Relaxed structures: Fd-3m La2Zr2O7(110) on Cmc21 K2S3(010)

2 cells of La2Zr2O7(110) on 3 of K2S3(010), with [1-10] along [001]; the film is strained by +1.2% and −3.7% in the plane and +1.0% along its normal. The learned potential PET-MAD placed the film on the substrate, for up to three pairs of terminations. DFT then relaxed up to 6 Å on each side of the interface, with the rest of the substrate held and the rest of the film rigid, and the same atoms of each slab alone.

The interface (48 K, 40 La, 140 O, 72 S and 40 Zr atoms), relaxed in r2SCAN+rVV10:
340
Lattice="0 7.3464 0 -21.8166 0 0 0 0 53.76" pbc="T T F"
K -14.557 7.215 7.214
K -7.285 7.215 7.214
K -0.013 7.215 7.214
K -18.189 2.218 7.366
K -10.917 2.218 7.366
K -3.644 2.218 7.366
S -19.853 4.879 7.814
S -16.512 4.864 7.822
S -12.581 4.879 7.814
S -9.239 4.864 7.822
S -5.309 4.879 7.814
S -1.967 4.864 7.822
S -18.179 6.049 8.249
S -10.907 6.049 8.249
S -3.635 6.049 8.249
S -14.547 2.369 9.166
S -7.275 2.369 9.166
S -0.003 2.369 9.166
S -20.142 1.192 9.612
S -16.228 1.197 9.608
S -12.87 1.192 9.612
S -8.955 1.197 9.608
S -5.597 1.192 9.612
S -1.683 1.197 9.608
K -14.543 5.654 10.209
K -7.271 5.654 10.209
K 0.001 5.654 10.209
K -18.185 3.748 10.483
K -10.913 3.748 10.483
K -3.641 3.748 10.483
K -18.18 0.01 11.95
K -10.908 0.01 11.95
K -3.636 0.01 11.95
K -14.544 2.042 12.25
K -7.272 2.042 12.25
K 0 2.042 12.25
S -20.153 4.859 12.799
S -16.208 4.859 12.799
S -12.881 4.859 12.799
S -8.936 4.859 12.799
S -5.609 4.859 12.799
S -1.663 4.859 12.799
S -14.544 6.037 13.249
S -7.272 6.037 13.249
S 0 6.037 13.249
S -18.18 2.363 14.12
S -10.908 2.363 14.12
S -3.636 2.363 14.12
S -19.844 1.186 14.57
S -16.517 1.186 14.57
S -12.572 1.186 14.57
S -9.245 1.186 14.57
S -5.3 1.186 14.57
S -1.973 1.186 14.57
K -18.18 5.715 15.119
K -10.908 5.715 15.119
K -3.636 5.715 15.119
K -14.544 3.683 15.419
K -7.272 3.683 15.419
K 0 3.683 15.419
K -14.544 0.01 16.886
K -7.272 0.01 16.886
K 0 0.01 16.886
K -18.18 2.042 17.186
K -10.908 2.042 17.186
K -3.636 2.042 17.186
S -19.844 4.859 17.734
S -16.517 4.859 17.734
S -12.572 4.859 17.734
S -9.245 4.859 17.734
S -5.3 4.859 17.734
S -1.973 4.859 17.734
S -18.18 6.037 18.185
S -10.908 6.037 18.185
S -3.636 6.037 18.185
S -14.544 2.363 19.056
S -7.272 2.363 19.056
S 0 2.363 19.056
S -20.153 1.186 19.506
S -16.208 1.186 19.506
S -12.881 1.186 19.506
S -8.936 1.186 19.506
S -5.609 1.186 19.506
S -1.663 1.186 19.506
K -14.544 5.715 20.055
K -7.272 5.715 20.055
K 0 5.715 20.055
K -18.202 3.676 20.309
K -10.919 3.716 20.332
K -3.662 3.684 20.335
K -3.631 0.058 21.692
K -18.133 7.285 21.769
K -14.507 1.891 22.04
K -10.9 0.051 22.085
K -7.469 1.989 22.172
K -21.642 2.018 22.345
S -16.217 4.803 22.499
S -5.717 4.803 22.583
S -1.621 4.799 22.619
S -20.098 4.9 22.746
S -12.857 4.894 22.654
S -9.08 4.829 22.784
S -14.59 6.005 23.068
S -7.374 5.996 23.099
S 0.002 5.998 23.175
S -3.665 2.452 24.031
S -5.287 1.147 24.239
S -18.249 2.23 24.173
S -16.586 0.968 24.273
S -11.095 2.212 24.423
S -12.784 0.957 24.59
S -2.026 1.263 24.58
K -3.645 5.849 24.61
K -14.578 3.451 24.709
S -9.407 1.047 24.772
K -18.038 5.377 25.132
K -7.372 3.638 25.213
K -11.285 5.615 25.51
S -19.52 1.827 25.778
K -0.431 3.905 25.8
O -16.482 3.288 26.691
O -5.655 6.199 26.841
La -14.994 0.935 27.017
La -4.088 1.119 27.005
O -5.661 3.043 27.062
O -16.512 6.36 27.072
Zr -4.489 4.674 27.427
O -13.849 3.244 27.544
Zr -15.355 4.727 27.487
O -2.934 6.123 27.487
O -13.803 6.168 27.535
O -2.938 3.228 27.587
La -18.139 2.761 28.39
O -12.561 1.034 28.521
O -1.666 1.002 28.517
O -0.642 4.638 28.716
O -11.523 4.734 28.773
La -7.067 6.583 28.804
O -16.336 1.164 28.949
O -5.362 0.951 29.003
O -19.187 4.684 28.983
O -8.269 4.682 29.022
Zr -1.586 6.416 29.048
O -19.577 0.967 29.058
O -8.612 1.036 29.069
La -6.983 2.813 29.125
Zr -1.602 2.898 29.134
Zr -12.483 2.962 29.055
Zr -12.494 6.484 29.119
La -17.902 6.567 29.114
O -16.195 4.579 29.221
O -5.242 4.758 29.208
O -11.058 2.615 30.592
O -0.164 2.597 30.62
O -2.925 3.065 30.629
O -13.804 3.157 30.563
O -2.911 6.243 30.556
O -13.836 6.339 30.594
O -0.167 6.745 30.578
O -11.062 6.784 30.619
Zr -20.58 1 30.86
Zr -9.67 1.024 30.86
La -20.516 4.641 30.888
La -9.652 4.711 30.88
La -4.421 0.965 31.08
La -15.366 1.127 31.052
Zr -15.195 4.727 31.058
Zr -4.282 4.68 31.062
O -8.332 2.536 31.348
O -5.615 3.144 31.331
O -16.526 6.273 31.309
O -19.242 6.828 31.339
O -8.321 6.862 31.333
O -19.261 2.498 31.377
O -5.562 6.189 31.44
O -16.406 3.23 31.554
O -21.494 1.009 32.907
O -16.965 1.023 32.906
O -13.836 1.023 32.907
O -10.585 1.009 32.907
O -6.057 1.023 32.906
O -2.928 1.023 32.907
Zr -17.893 2.857 32.906
La -12.439 2.857 32.906
Zr -6.984 2.857 32.906
La -1.53 2.857 32.906
O -18.817 4.693 32.909
O -14.294 4.7 32.906
O -11.04 4.692 32.907
O -7.908 4.693 32.909
O -3.386 4.7 32.906
O -0.132 4.692 32.907
Zr -17.891 6.531 32.904
La -12.438 6.53 32.907
Zr -6.982 6.531 32.904
La -1.53 6.53 32.907
O -19.235 2.542 34.506
O -8.326 2.542 34.506
O -16.547 3.171 34.502
O -5.639 3.171 34.502
O -16.543 6.218 34.504
O -5.635 6.218 34.504
O -19.241 6.844 34.5
O -8.333 6.844 34.5
Zr -20.619 1.021 34.832
La -15.166 1.022 34.831
Zr -9.71 1.021 34.832
La -4.258 1.022 34.831
La -20.619 4.695 34.832
Zr -15.166 4.694 34.831
La -9.71 4.695 34.832
Zr -4.258 4.694 34.831
O -11.088 2.547 35.16
O -0.179 2.547 35.16
O -13.788 3.169 35.161
O -2.88 3.169 35.161
O -13.78 6.214 35.16
O -2.872 6.214 35.16
O -11.094 6.848 35.164
O -0.185 6.848 35.164
O -19.748 1.027 36.757
O -16.494 1.019 36.758
O -13.362 1.019 36.76
O -8.84 1.027 36.757
O -5.586 1.019 36.758
O -2.454 1.019 36.76
La -17.893 2.857 36.758
Zr -12.437 2.858 36.756
La -6.984 2.857 36.758
Zr -1.528 2.858 36.756
O -19.291 4.696 36.758
O -16.04 4.683 36.758
O -11.511 4.696 36.757
O -8.382 4.696 36.758
O -5.131 4.683 36.758
O -0.603 4.696 36.757
La -17.893 6.53 36.757
Zr -12.438 6.53 36.758
La -6.985 6.53 36.757
Zr -1.53 6.53 36.758
O -11.089 2.545 38.355
O -0.181 2.545 38.355
O -13.787 3.17 38.352
O -2.878 3.17 38.352
O -13.781 6.215 38.358
O -2.872 6.215 38.358
O -11.093 6.844 38.353
O -0.185 6.844 38.353
Zr -20.62 1.021 38.683
La -15.164 1.022 38.683
Zr -9.712 1.021 38.683
La -4.256 1.022 38.683
La -20.62 4.695 38.682
Zr -15.164 4.694 38.683
La -9.712 4.695 38.682
Zr -4.256 4.694 38.683
O -19.234 2.541 39.011
O -8.326 2.541 39.011
O -16.548 3.175 39.016
O -5.639 3.175 39.016
O -16.542 6.221 39.011
O -5.633 6.221 39.011
O -19.242 6.842 39.012
O -8.334 6.842 39.012
O -21.494 1.009 40.609
O -16.965 1.023 40.608
O -13.836 1.023 40.609
O -10.585 1.009 40.609
O -6.057 1.023 40.608
O -2.928 1.023 40.609
Zr -17.893 2.857 40.609
La -12.439 2.857 40.608
Zr -6.984 2.857 40.609
La -1.53 2.857 40.608
O -18.817 4.693 40.611
O -14.294 4.7 40.608
O -11.04 4.692 40.61
O -7.908 4.693 40.611
O -3.386 4.7 40.608
O -0.132 4.692 40.61
Zr -17.891 6.531 40.607
La -12.438 6.53 40.609
Zr -6.982 6.531 40.607
La -1.53 6.53 40.609
O -19.235 2.524 42.161
O -8.327 2.524 42.161
O -16.515 3.174 42.16
O -5.607 3.174 42.16
O -16.515 6.215 42.157
O -5.607 6.215 42.157
O -19.235 6.865 42.155
O -8.327 6.865 42.155
La -15.33 1.021 42.388
La -4.422 1.021 42.388
Zr -15.194 4.695 42.477
Zr -4.286 4.695 42.477
La -20.585 4.695 42.647
La -9.677 4.695 42.647
Zr -20.573 1.018 42.656
Zr -9.664 1.018 42.656
O -11.075 2.576 42.897
O -0.167 2.576 42.897
O -13.819 3.104 42.88
O -2.91 3.104 42.88
O -13.819 6.287 42.886
O -2.91 6.287 42.886
O -11.072 6.809 42.908
O -0.163 6.809 42.908
Zr -12.518 2.945 44.406
Zr -1.61 2.945 44.406
O -19.13 4.693 44.402
O -16.103 4.694 44.364
O -8.222 4.693 44.402
O -5.194 4.694 44.364
Zr -12.52 6.44 44.413
Zr -1.611 6.44 44.413
O -19.482 1.02 44.451
O -16.203 1.019 44.473
O -8.573 1.02 44.451
O -5.294 1.019 44.473
La -17.903 2.818 44.515
La -6.994 2.818 44.515
La -17.906 6.57 44.527
La -6.997 6.57 44.527
O -11.528 4.692 44.607
O -0.619 4.692 44.607
O -12.608 1.021 45.003
O -1.699 1.021 45.003
O -13.874 3.25 45.903
O -2.966 3.25 45.903
O -13.873 6.136 45.91
O -2.965 6.136 45.91
Zr -15.403 4.694 46.191
Zr -4.494 4.694 46.191
La -15.002 1.029 46.352
La -4.094 1.029 46.352
O -16.505 2.998 46.557
O -5.597 2.998 46.557
O -16.511 6.383 46.558
O -5.602 6.383 46.558

The strained slab of Fd-3m La2Zr2O7(110) alone (40 La, 140 O and 40 Zr atoms), relaxed in r2SCAN+rVV10:
220
Lattice="0 7.3464 0 -21.8166 0 0 0 0 33.6" pbc="T T F"
O -16.517 2.999 6.995
O -5.609 2.999 6.995
O -16.519 6.389 6.995
O -5.61 6.389 6.996
La -15.03 1.024 7.207
La -4.122 1.024 7.207
Zr -15.422 4.695 7.357
Zr -4.513 4.695 7.357
O -13.893 3.246 7.647
O -2.984 3.246 7.647
O -13.892 6.143 7.643
O -2.983 6.143 7.643
O -12.623 1.021 8.542
O -1.716 1.021 8.543
O -11.553 4.693 8.938
O -0.645 4.693 8.939
La -17.929 2.824 9.033
La -7.02 2.824 9.032
La -17.929 6.566 9.027
La -7.021 6.566 9.028
O -19.516 1.021 9.104
O -16.263 1.021 9.088
O -8.607 1.022 9.105
O -5.355 1.021 9.088
Zr -12.531 2.941 9.143
Zr -1.623 2.941 9.143
O -19.166 4.694 9.133
O -8.258 4.694 9.134
Zr -12.531 6.446 9.14
Zr -1.623 6.446 9.14
O -16.122 4.696 9.183
O -5.213 4.696 9.182
O -11.094 2.583 10.659
O -0.186 2.583 10.659
O -13.844 3.092 10.665
O -2.935 3.092 10.666
O -13.844 6.299 10.662
O -2.936 6.299 10.662
O -11.092 6.803 10.653
O -0.183 6.803 10.653
Zr -20.593 1.02 10.901
Zr -9.684 1.02 10.901
La -20.607 4.694 10.917
La -9.698 4.694 10.917
Zr -15.212 4.696 11.077
Zr -4.303 4.696 11.077
La -15.339 1.022 11.163
La -4.431 1.022 11.163
O -19.256 2.529 11.389
O -8.348 2.529 11.389
O -16.537 3.18 11.393
O -5.629 3.18 11.393
O -16.536 6.212 11.395
O -5.628 6.212 11.394
O -19.253 6.859 11.389
O -8.345 6.859 11.389
O -21.512 1.01 12.949
O -16.983 1.024 12.948
O -13.854 1.024 12.949
O -10.603 1.01 12.949
O -6.075 1.024 12.948
O -2.946 1.024 12.949
Zr -17.91 2.858 12.949
La -12.457 2.858 12.948
Zr -7.002 2.858 12.949
La -1.548 2.858 12.948
O -14.312 4.701 12.949
O -11.058 4.693 12.95
O -3.403 4.701 12.949
O -0.15 4.693 12.95
Zr -17.909 6.532 12.947
La -12.456 6.531 12.949
Zr -7 6.532 12.947
La -1.548 6.531 12.949
O -18.834 4.694 12.951
O -7.926 4.694 12.951
O -19.253 2.543 14.549
O -8.344 2.543 14.549
O -16.565 3.172 14.545
O -5.657 3.172 14.545
O -16.561 6.219 14.546
O -5.653 6.219 14.546
O -19.259 6.845 14.543
O -8.35 6.845 14.543
Zr -20.636 1.022 14.874
La -15.184 1.022 14.874
Zr -9.728 1.022 14.874
La -4.275 1.022 14.874
La -20.636 4.696 14.874
Zr -15.184 4.695 14.874
La -9.728 4.696 14.874
Zr -4.276 4.695 14.874
O -11.105 2.548 15.202
O -0.197 2.548 15.202
O -13.806 3.17 15.204
O -2.897 3.17 15.204
O -13.798 6.215 15.202
O -2.89 6.215 15.202
O -11.111 6.849 15.207
O -0.203 6.849 15.207
O -19.766 1.028 16.8
O -16.512 1.02 16.801
O -13.38 1.02 16.802
O -8.858 1.028 16.8
O -5.604 1.02 16.801
O -2.472 1.02 16.802
La -17.91 2.858 16.8
Zr -12.454 2.859 16.798
La -7.002 2.858 16.8
Zr -1.546 2.859 16.798
O -19.308 4.697 16.8
O -16.057 4.684 16.801
O -11.529 4.697 16.799
O -8.4 4.697 16.8
O -5.149 4.684 16.801
O -0.621 4.697 16.799
La -17.911 6.532 16.8
Zr -12.456 6.531 16.8
La -7.002 6.532 16.8
Zr -1.548 6.531 16.8
O -11.107 2.546 18.398
O -0.199 2.546 18.398
O -13.805 3.171 18.394
O -2.896 3.171 18.394
O -13.799 6.216 18.4
O -2.89 6.216 18.4
O -11.111 6.845 18.396
O -0.202 6.845 18.396
Zr -20.638 1.022 18.725
La -15.182 1.023 18.726
Zr -9.73 1.022 18.725
La -4.274 1.023 18.726
La -20.638 4.696 18.725
Zr -15.182 4.695 18.726
La -9.729 4.696 18.725
Zr -4.274 4.695 18.726
O -19.252 2.542 19.054
O -8.344 2.542 19.054
O -16.565 3.176 19.058
O -5.657 3.176 19.058
O -16.56 6.221 19.054
O -5.651 6.221 19.054
O -19.26 6.843 19.055
O -8.351 6.843 19.055
Zr -17.909 6.532 20.649
Zr -7 6.532 20.649
O -21.512 1.01 20.652
O -16.983 1.024 20.651
O -13.854 1.024 20.652
O -10.603 1.01 20.652
O -6.075 1.024 20.651
O -2.946 1.024 20.652
Zr -17.91 2.858 20.651
La -12.457 2.858 20.651
Zr -7.002 2.858 20.651
La -1.548 2.858 20.651
O -18.834 4.694 20.654
O -14.312 4.701 20.651
O -11.058 4.693 20.652
O -7.926 4.694 20.654
O -3.403 4.701 20.651
O -0.15 4.693 20.652
La -12.456 6.531 20.652
La -1.548 6.531 20.652
O -19.253 2.525 22.203
O -8.345 2.525 22.203
O -16.533 3.175 22.203
O -5.624 3.175 22.203
O -16.533 6.216 22.199
O -5.625 6.216 22.199
O -19.253 6.866 22.197
O -8.345 6.866 22.197
La -15.348 1.022 22.431
La -4.44 1.022 22.431
Zr -15.212 4.696 22.52
Zr -4.303 4.696 22.52
Zr -20.59 1.019 22.699
Zr -9.682 1.019 22.699
La -20.603 4.696 22.69
La -9.695 4.696 22.69
O -11.093 2.578 22.94
O -0.184 2.578 22.94
O -13.836 3.105 22.922
O -2.928 3.105 22.922
O -13.837 6.287 22.928
O -2.928 6.287 22.928
O -11.089 6.81 22.951
O -0.181 6.81 22.951
Zr -12.536 2.946 24.448
Zr -1.628 2.946 24.448
O -19.148 4.694 24.445
O -16.12 4.695 24.407
O -8.239 4.694 24.445
O -5.212 4.695 24.407
O -19.499 1.021 24.494
O -16.221 1.02 24.515
O -8.591 1.021 24.494
O -5.312 1.02 24.515
Zr -12.538 6.441 24.456
Zr -1.629 6.441 24.456
La -17.92 2.82 24.557
La -7.012 2.82 24.557
O -11.545 4.693 24.65
O -0.637 4.693 24.65
La -17.923 6.571 24.569
La -7.015 6.571 24.569
O -12.626 1.022 25.046
O -1.717 1.022 25.046
O -13.892 3.251 25.945
O -2.984 3.251 25.945
O -13.891 6.137 25.953
O -2.983 6.137 25.953
Zr -15.42 4.695 26.234
Zr -4.512 4.695 26.234
La -15.02 1.03 26.394
La -4.112 1.03 26.394
O -16.523 2.999 26.6
O -5.615 2.999 26.6
O -16.529 6.384 26.601
O -5.62 6.384 26.601

The interface (48 K, 40 La, 140 O, 72 S and 40 Zr atoms), relaxed in r2SCAN+rVV10:
340
Lattice="0 7.3464 0 -21.8166 0 0 0 0 53.76" pbc="T T F"
S -21.803 2.17 6.908
S -14.531 2.17 6.908
S -7.259 2.17 6.908
S -20.107 1.093 7.438
S -16.252 1.124 7.419
S -12.834 1.093 7.438
S -8.979 1.124 7.419
S -5.562 1.093 7.438
S -1.707 1.124 7.419
K -14.551 5.798 7.718
K -7.279 5.798 7.718
K -0.006 5.798 7.718
K -18.195 3.394 8.336
K -10.923 3.394 8.336
K -3.651 3.394 8.336
K -18.176 7.344 9.757
K -10.904 7.344 9.757
K -3.632 7.344 9.757
K -14.543 2.008 9.96
K -7.271 2.008 9.96
K 0.001 2.008 9.96
S -16.225 4.847 10.398
S -8.953 4.847 10.398
S -1.681 4.847 10.398
S -20.142 4.85 10.4
S -12.87 4.85 10.4
S -5.598 4.85 10.4
S -14.55 6.008 10.863
S -7.278 6.008 10.863
S -0.005 6.008 10.863
S -18.182 2.368 11.813
S -10.91 2.368 11.813
S -3.637 2.368 11.813
S -19.844 1.186 12.264
S -16.517 1.186 12.264
S -12.572 1.186 12.264
S -9.245 1.186 12.264
S -5.3 1.186 12.264
S -1.973 1.186 12.264
K -18.18 5.715 12.812
K -10.908 5.715 12.812
K -3.636 5.715 12.812
K -14.544 3.683 13.112
K -7.272 3.683 13.112
K 0 3.683 13.112
K -14.544 0.01 14.58
K -7.272 0.01 14.58
K 0 0.01 14.58
K -18.18 2.042 14.879
K -10.908 2.042 14.879
K -3.636 2.042 14.879
S -19.844 4.859 15.428
S -16.517 4.859 15.428
S -12.572 4.859 15.428
S -9.245 4.859 15.428
S -5.3 4.859 15.428
S -1.973 4.859 15.428
S -18.18 6.037 15.879
S -10.908 6.037 15.879
S -3.636 6.037 15.879
S -14.544 2.363 16.749
S -7.272 2.363 16.749
S 0 2.363 16.749
S -20.153 1.186 17.2
S -16.208 1.186 17.2
S -12.881 1.186 17.2
S -8.936 1.186 17.2
S -5.609 1.186 17.2
S -1.663 1.186 17.2
K -14.544 5.715 17.748
K -7.272 5.715 17.748
K 0 5.715 17.748
K -18.18 3.683 18.048
K -10.908 3.683 18.048
K -3.636 3.683 18.048
K -18.18 0.01 19.515
K -10.908 0.01 19.515
K -3.636 0.01 19.515
K -14.544 2.042 19.815
K -7.272 2.042 19.815
K 0 2.042 19.815
S -20.153 4.859 20.364
S -16.208 4.859 20.364
S -12.881 4.859 20.364
S -8.936 4.859 20.364
S -5.609 4.859 20.364
S -1.663 4.859 20.364
S -0.002 6.049 20.787
S -14.541 6.052 20.81
S -7.272 6.056 20.796
S -10.912 2.451 21.619
S -3.68 2.365 21.752
S -18.066 2.317 21.949
S -1.99 1.162 22.056
S -9.21 1.344 22.129
S -12.559 1.304 22.233
S -19.762 1.137 22.279
S -5.312 1.192 22.285
K -10.782 5.945 22.371
S -16.415 1.164 22.488
K -3.773 5.729 22.717
K -21.712 3.588 22.775
K -18.052 5.691 22.813
K -14.564 3.752 22.972
K -7.152 3.767 23.046
K -0.091 7.067 24.019
K -10.622 2.413 24.657
S -1.874 4.592 24.784
S -12.342 5.146 24.761
K -3.1 1.659 25.011
S -19.954 4.889 25.174
S -10.838 6.513 25.207
K -18.537 2.019 25.292
K -14.651 7.273 25.299
S -9.102 5.404 25.388
S -16.57 4.603 25.563
S -3.391 5.316 26.022
S -18.232 5.765 26.014
S -4.948 3.934 26.081
O -1.318 0.034 26.215
O -12.947 2.577 27.131
O -1.873 2.742 27.339
La -0.311 4.66 27.383
K -6.308 6.582 27.394
O -13.14 6.782 27.408
La -11.405 4.674 27.503
Zr -11.862 0.962 27.745
Zr -0.66 1.096 27.652
O -20.917 2.45 27.713
O -10.247 2.412 27.83
O -21.279 6.813 28.228
O -10.499 6.825 28.353
La -3.53 2.954 28.904
O -19.87 4.62 28.9
O -8.898 4.626 28.886
La -14.494 2.904 29.002
O -7.937 0.865 29.101
O -18.786 0.932 29.183
O -4.715 0.964 29.254
O -1.795 4.724 29.338
O -1.647 0.911 29.446
O -15.616 0.994 29.367
Zr -19.722 2.698 29.423
Zr -8.884 2.659 29.354
O -12.755 4.555 29.388
O -15.976 4.697 29.412
O -5.091 4.795 29.386
O -12.604 1.145 29.548
Zr -19.743 6.521 29.507
La -14.315 6.478 29.469
Zr -8.939 6.499 29.578
La -3.362 6.499 29.643
O -21.122 2.511 30.845
O -10.174 2.483 30.872
O -7.425 3.033 30.886
O -18.353 3.05 30.958
O -18.339 6.221 31.031
O -7.431 6.248 31.022
O -21.071 6.668 31.041
O -10.19 6.622 31.131
La -6.023 1.021 31.236
Zr -16.951 4.634 31.235
Zr -6.069 4.632 31.212
Zr -0.653 0.929 31.335
La -16.932 0.978 31.257
Zr -11.572 0.926 31.385
La -0.795 4.564 31.408
La -11.741 4.561 31.451
O -15.582 3.132 31.662
O -4.704 3.152 31.668
O -15.619 6.149 31.711
O -4.693 6.169 31.679
O -12.913 6.75 31.655
O -1.99 6.759 31.697
O -1.92 2.428 31.802
O -12.773 2.425 31.91
O -21.582 0.963 33.259
O -18.328 0.954 33.26
O -15.196 0.955 33.261
O -10.674 0.963 33.259
O -7.42 0.954 33.26
O -4.288 0.955 33.261
La -19.727 2.792 33.259
Zr -14.271 2.794 33.257
La -8.818 2.792 33.259
Zr -3.362 2.794 33.257
O -21.125 4.632 33.259
O -17.874 4.618 33.259
O -13.345 4.632 33.258
O -10.216 4.632 33.259
O -6.965 4.618 33.259
O -2.437 4.632 33.258
La -19.727 6.466 33.258
Zr -14.273 6.465 33.259
La -8.819 6.466 33.258
Zr -3.364 6.465 33.259
O -12.923 2.48 34.856
O -2.015 2.48 34.856
O -15.621 3.106 34.853
O -4.713 3.106 34.853
O -15.615 6.151 34.859
O -4.707 6.151 34.859
O -12.927 6.779 34.855
O -2.019 6.779 34.855
La -16.999 0.957 35.184
Zr -11.546 0.956 35.184
La -6.09 0.957 35.184
Zr -0.638 0.956 35.184
Zr -16.998 4.629 35.184
La -11.546 4.63 35.184
Zr -6.09 4.629 35.184
La -0.637 4.63 35.184
O -21.068 2.477 35.512
O -10.16 2.477 35.512
O -18.382 3.11 35.517
O -7.473 3.11 35.517
O -18.376 6.156 35.512
O -7.468 6.156 35.512
O -21.076 6.778 35.514
O -10.168 6.778 35.514
O -12.42 0.945 37.111
O -1.511 0.945 37.111
O -18.799 0.959 37.109
O -15.671 0.959 37.111
O -7.891 0.959 37.109
O -4.762 0.959 37.111
Zr -19.727 2.792 37.11
La -14.273 2.793 37.11
Zr -8.818 2.792 37.11
La -3.365 2.793 37.11
O -20.651 4.628 37.112
O -16.128 4.636 37.11
O -12.874 4.627 37.111
O -9.742 4.628 37.112
O -5.22 4.636 37.11
O -1.966 4.627 37.111
Zr -19.725 6.467 37.108
La -14.273 6.465 37.11
Zr -8.817 6.467 37.108
La -3.364 6.465 37.11
O -21.069 2.478 38.71
O -10.161 2.478 38.71
O -18.381 3.106 38.706
O -7.473 3.106 38.706
O -18.377 6.154 38.708
O -7.469 6.154 38.708
O -21.075 6.779 38.704
O -10.167 6.779 38.704
La -17 0.957 39.035
Zr -11.544 0.956 39.036
La -6.092 0.957 39.035
Zr -0.636 0.956 39.036
Zr -17 4.629 39.035
La -11.544 4.631 39.036
Zr -6.092 4.629 39.035
La -0.636 4.631 39.036
O -12.922 2.483 39.364
O -2.014 2.483 39.364
O -15.622 3.104 39.365
O -4.714 3.104 39.365
O -15.614 6.15 39.364
O -4.706 6.15 39.364
O -12.928 6.783 39.368
O -2.019 6.783 39.368
O -21.582 0.963 40.961
O -18.328 0.954 40.962
O -15.196 0.955 40.964
O -10.674 0.963 40.961
O -7.42 0.954 40.962
O -4.288 0.955 40.964
La -19.727 2.792 40.962
Zr -14.271 2.794 40.959
La -8.818 2.792 40.962
Zr -3.362 2.794 40.959
O -21.125 4.632 40.962
O -17.874 4.618 40.962
O -13.345 4.632 40.961
O -10.216 4.632 40.962
O -6.965 4.618 40.962
O -2.437 4.632 40.961
La -19.727 6.466 40.961
Zr -14.273 6.465 40.962
La -8.819 6.466 40.961
Zr -3.364 6.465 40.962
O -12.895 2.477 42.509
O -1.987 2.477 42.509
O -15.615 3.127 42.508
O -4.707 3.127 42.508
O -15.615 6.132 42.513
O -4.707 6.132 42.513
O -12.895 6.782 42.513
O -1.987 6.782 42.513
La -11.71 4.629 42.741
La -0.802 4.629 42.741
Zr -11.574 0.958 42.83
Zr -0.666 0.958 42.83
La -16.965 0.957 43
La -6.057 0.957 43
Zr -16.953 4.627 43.009
Zr -6.044 4.627 43.009
O -21.107 2.549 43.239
O -10.199 2.549 43.239
O -21.107 6.712 43.232
O -10.198 6.712 43.232
O -18.36 3.071 43.261
O -7.451 3.071 43.261
O -18.363 6.185 43.25
O -7.455 6.185 43.25
O -12.483 0.956 44.717
O -1.574 0.956 44.717
O -15.51 0.956 44.755
O -4.602 0.956 44.755
Zr -19.808 2.702 44.766
Zr -8.9 2.702 44.766
O -15.861 4.628 44.804
O -12.583 4.628 44.825
O -4.953 4.628 44.804
O -1.674 4.628 44.825
Zr -19.807 6.553 44.759
Zr -8.898 6.553 44.759
La -14.286 2.832 44.879
La -3.377 2.832 44.879
La -14.283 6.427 44.867
La -3.374 6.427 44.867
O -18.816 0.954 44.96
O -7.908 0.954 44.96
O -19.896 4.629 45.355
O -8.988 4.629 45.355
O -21.162 2.398 46.263
O -10.253 2.398 46.263
O -21.163 6.858 46.255
O -10.254 6.858 46.255
Zr -11.783 0.956 46.544
Zr -0.874 0.956 46.544
La -11.382 4.637 46.704
La -0.474 4.637 46.704
O -12.891 2.645 46.91
O -1.982 2.645 46.91
O -12.885 6.607 46.91
O -1.977 6.607 46.91
